Relaxed structures: Fm-3m La(111) on P63/mmc Tm(0001)

1 cell of La(111) on 1 of Tm(0001), with [01-1] along [11-20]; the film is strained by −4.5% and −4.5% in the plane and +6.3% along its normal. The learned potential PET-MAD placed the film on the substrate, for up to three pairs of terminations. DFT then relaxed up to 6 Å on each side of the interface, with the rest of the substrate held and the rest of the film rigid, and the same atoms of each slab alone.

The interface (La4Tm5), relaxed in r2SCAN+rVV10:
9
Lattice="3.5479 0 0 -1.7739 3.0725 0 0 0 38.4" pbc="T T F"
Tm 1.775 1.011 7.258
Tm 0 2.046 10.044
Tm 1.774 1.024 12.943
Tm 0 2.026 15.684
Tm 1.739 1.005 18.407
La -0.067 2.047 21.307
La 1.78 2.978 24.437
La 1.881 0.885 27.483
La 0.112 1.905 30.53

The strained slab of Fm-3m La(111) alone (La4), relaxed in r2SCAN+rVV10:
4
Lattice="3.5479 0 0 -1.7739 3.0725 0 0 0 22.4" pbc="T T F"
La -0.046 1.799 6.767
La 1.645 2.861 9.721
La 1.648 0.827 12.776
La -0.122 1.846 15.823
